Relaxed surfaces of PtNiSiGe (P21/m)

Miller indices refer to the conventional cell with roughly a = 5.4 Å, b = 3.5 Å, c = 6.0 Å, beta = 90.5°. A slab's termination, or an adsorbate's site, needn't be the most stable one. Unless it was free, the lattice is the bulk crystal's, which may come from another functional.

A (001) slab (4 Ge, 4 Ni, 4 Pt and 4 Si atoms), relaxed in r2SCAN:
16
Lattice="3.525 0 0 0 5.4272 0 0 0 25.0282" pbc="T T F"
Ge 2.644 1.989 7.207
Pt 0.881 0.129 7.968
Ni 0.881 2.825 8.583
Si 2.644 4.322 8.969
Si 0.881 1.171 10.083
Ni 2.644 2.711 10.62
Pt 2.644 0.037 11.251
Ge 0.881 3.637 11.971
Ge 2.644 1.79 13.058
Pt 0.881 5.391 13.777
Ni 0.881 2.716 14.408
Si 2.644 4.256 14.945
Si 0.881 1.105 16.059
Ni 2.644 2.602 16.445
Pt 2.644 5.298 17.06
Ge 0.881 3.438 17.821

A (001) slab with H2O added as an adsorbate (8 Ge, 2 H, 8 Ni, 1 O, 8 Pt and 8 Si atoms), relaxed in r2SCAN with the first 16 atoms held:
35
Lattice="3.525 5.4272 0 -3.525 5.4272 0 0 0 25.0282" pbc="T T F"
Ge -0.881 1.989 5.957
Ge -0.881 7.417 5.957
Pt -2.644 5.556 6.718
Pt 0.881 5.556 6.718
Ni 0.881 2.825 7.333
Ni 0.881 8.252 7.333
Si -0.881 4.322 7.719
Si 2.644 4.322 7.719
Si -2.644 6.598 8.833
Si 0.881 6.598 8.833
Ni -0.881 2.711 9.37
Ni -0.881 8.138 9.37
Pt -0.881 5.464 10.001
Pt 2.644 5.464 10.001
Ge 0.881 3.637 10.721
Ge 0.881 9.064 10.721
Ge -0.883 1.797 11.798
Ge -0.874 7.223 11.811
Pt -2.649 5.394 12.519
Pt 0.88 5.392 12.552
Ni 0.873 2.748 13.152
Ni 0.9 8.116 13.167
Si 2.66 4.248 13.684
Si -0.904 4.297 13.744
Si -2.622 6.604 14.781
Si 0.891 6.422 14.861
Ni -0.921 2.581 15.197
Ni -0.817 8.009 15.161
Pt 2.791 5.268 15.809
Pt -0.998 5.262 15.873
Ge 0.902 3.475 16.472
Ge 0.876 8.777 16.684
H -0.296 6.777 18.122
O -0.88 6.011 18.254
H -1.754 6.4 18.38

A (001) slab with H2O added as an adsorbate (8 Ge, 2 H, 8 Ni, 1 O, 8 Pt and 8 Si atoms), relaxed in r2SCAN with the first 16 atoms held:
35
Lattice="3.525 5.4272 0 -3.525 5.4272 0 0 0 25.0282" pbc="T T F"
Ge -0.881 1.989 5.957
Ge -0.881 7.417 5.957
Pt -2.644 5.556 6.718
Pt 0.881 5.556 6.718
Ni 0.881 2.825 7.333
Ni 0.881 8.252 7.333
Si -0.881 4.322 7.719
Si 2.644 4.322 7.719
Si -2.644 6.598 8.833
Si 0.881 6.598 8.833
Ni -0.881 2.711 9.37
Ni -0.881 8.138 9.37
Pt -0.881 5.464 10.001
Pt 2.644 5.464 10.001
Ge 0.881 3.637 10.721
Ge 0.881 9.064 10.721
Ge -0.872 1.796 11.811
Ge -0.883 7.225 11.798
Pt 0.878 5.394 12.519
Pt -2.645 5.393 12.55
Ni 0.876 8.173 13.147
Ni 0.902 2.692 13.171
Si -0.865 4.251 13.684
Si 2.623 4.302 13.747
Si 0.908 6.599 14.782
Si -2.63 6.432 14.86
Ni -0.821 2.584 15.16
Ni -0.907 8.01 15.193
Pt -0.738 5.272 15.806
Pt 2.539 5.268 15.874
Ge 0.913 8.886 16.484
Ge 0.882 3.355 16.67
H -0.335 1.43 18.081
O 2.741 6.013 18.258
H 3.429 5.445 18.625

A (001) slab with H2O added as an adsorbate (8 Ge, 2 H, 8 Ni, 1 O, 8 Pt and 8 Si atoms), relaxed in r2SCAN with the first 16 atoms held:
35
Lattice="3.525 5.4272 0 -3.525 5.4272 0 0 0 25.0282" pbc="T T F"
Ge -0.881 1.989 5.957
Ge -0.881 7.417 5.957
Pt -2.644 5.556 6.718
Pt 0.881 5.556 6.718
Ni 0.881 2.825 7.333
Ni 0.881 8.252 7.333
Si -0.881 4.322 7.719
Si 2.644 4.322 7.719
Si -2.644 6.598 8.833
Si 0.881 6.598 8.833
Ni -0.881 2.711 9.37
Ni -0.881 8.138 9.37
Pt -0.881 5.464 10.001
Pt 2.644 5.464 10.001
Ge 0.881 3.637 10.721
Ge 0.881 9.064 10.721
Ge -0.89 1.797 11.804
Ge -0.87 7.224 11.807
Pt -2.641 5.385 12.517
Pt 0.883 5.392 12.565
Ni 0.88 2.754 13.139
Ni 0.885 8.106 13.196
Si -0.9 4.252 13.702
Si 2.666 4.253 13.699
Si -2.643 6.614 14.75
Si 0.883 6.453 14.89
Ni -0.899 2.594 15.219
Ni -0.858 8.02 15.204
Pt -1.054 5.278 15.842
Pt 2.816 5.279 15.845
Ge 0.886 3.65 16.421
Ge 0.881 8.786 16.75
H 0.615 1.422 18.029
O 1.02 2.21 18.424
H -1.558 7.436 18.42

A (001) slab with NH3 added as an adsorbate (8 Ge, 3 H, 1 N, 8 Ni, 8 Pt and 8 Si atoms), relaxed in r2SCAN with the first 16 atoms held:
36
Lattice="3.525 5.4272 0 -3.525 5.4272 0 0 0 25.0282" pbc="T T F"
Ge -0.881 1.989 5.957
Ge -0.881 7.417 5.957
Pt -2.644 5.556 6.718
Pt 0.881 5.556 6.718
Ni 0.881 2.825 7.333
Ni 0.881 8.252 7.333
Si -0.881 4.322 7.719
Si 2.644 4.322 7.719
Si -2.644 6.598 8.833
Si 0.881 6.598 8.833
Ni -0.881 2.711 9.37
Ni -0.881 8.138 9.37
Pt -0.881 5.464 10.001
Pt 2.644 5.464 10.001
Ge 0.881 3.637 10.721
Ge 0.881 9.064 10.721
Ge -0.883 1.797 11.813
Ge -0.882 7.227 11.799
Pt -2.643 5.397 12.524
Pt 0.879 5.397 12.528
Ni 0.894 2.725 13.156
Ni 0.865 8.146 13.159
Si -0.884 4.259 13.678
Si 2.645 4.329 13.772
Si -2.667 6.522 14.803
Si 0.898 6.507 14.813
Ni -0.887 2.6 15.146
Ni -0.881 8.013 15.189
Pt -0.896 5.298 15.796
Pt 2.653 5.279 15.924
Ge 0.86 3.402 16.571
Ge 0.897 8.816 16.589
N 2.648 5.969 18.126
H -0.032 1.082 18.286
H 1.854 6.59 18.253
H 2.599 5.216 18.802

A (001) slab with NH3 added as an adsorbate (8 Ge, 3 H, 1 N, 8 Ni, 8 Pt and 8 Si atoms), relaxed in r2SCAN with the first 16 atoms held:
36
Lattice="3.525 5.4272 0 -3.525 5.4272 0 0 0 25.0282" pbc="T T F"
Ge -0.881 1.989 5.957
Ge -0.881 7.417 5.957
Pt -2.644 5.556 6.718
Pt 0.881 5.556 6.718
Ni 0.881 2.825 7.333
Ni 0.881 8.252 7.333
Si -0.881 4.322 7.719
Si 2.644 4.322 7.719
Si -2.644 6.598 8.833
Si 0.881 6.598 8.833
Ni -0.881 2.711 9.37
Ni -0.881 8.138 9.37
Pt -0.881 5.464 10.001
Pt 2.644 5.464 10.001
Ge 0.881 3.637 10.721
Ge 0.881 9.064 10.721
Ge -0.895 1.8 11.803
Ge -0.875 7.227 11.804
Pt -2.648 5.395 12.511
Pt 0.877 5.39 12.575
Ni 0.877 2.743 13.132
Ni 0.877 8.118 13.184
Si -0.913 4.269 13.708
Si 2.667 4.269 13.708
Si -2.651 6.584 14.754
Si 0.875 6.507 14.879
Ni -0.905 2.599 15.194
Ni -0.87 8.025 15.192
Pt -1.005 5.305 15.862
Pt 2.755 5.305 15.863
Ge 0.875 3.626 16.403
Ge 0.874 8.832 16.751
H 0.846 1.52 17.95
N 0.874 2.494 18.255
H 0.052 2.691 18.816
H 1.723 2.651 18.789

A (001) slab (8 Ge, 8 Ni, 8 Pt and 8 Si atoms), relaxed in r2SCAN with the first 16 atoms held:
32
Lattice="3.525 5.4272 0 -3.525 5.4272 0 0 0 25.0282" pbc="T T F"
Ge -0.881 1.989 5.957
Ge -0.881 7.417 5.957
Pt -2.644 5.556 6.718
Pt 0.881 5.556 6.718
Ni 0.881 2.825 7.333
Ni 0.881 8.252 7.333
Si -0.881 4.322 7.719
Si 2.644 4.322 7.719
Si -2.644 6.598 8.833
Si 0.881 6.598 8.833
Ni -0.881 2.711 9.37
Ni -0.881 8.138 9.37
Pt -0.881 5.464 10.001
Pt 2.644 5.464 10.001
Ge 0.881 3.637 10.721
Ge 0.881 9.064 10.721
Ge -0.88 1.799 11.803
Ge -0.877 7.226 11.803
Pt -2.64 5.393 12.534
Pt 0.884 5.393 12.538
Ni 0.884 2.725 13.16
Ni 0.884 8.142 13.168
Si -0.88 4.259 13.7
Si 2.649 4.26 13.699
Si -2.639 6.549 14.809
Si 0.885 6.522 14.827
Ni -0.882 2.603 15.201
Ni -0.873 8.03 15.199
Pt -0.898 5.3 15.816
Pt 2.669 5.301 15.816
Ge 0.886 3.454 16.565
Ge 0.885 8.859 16.588
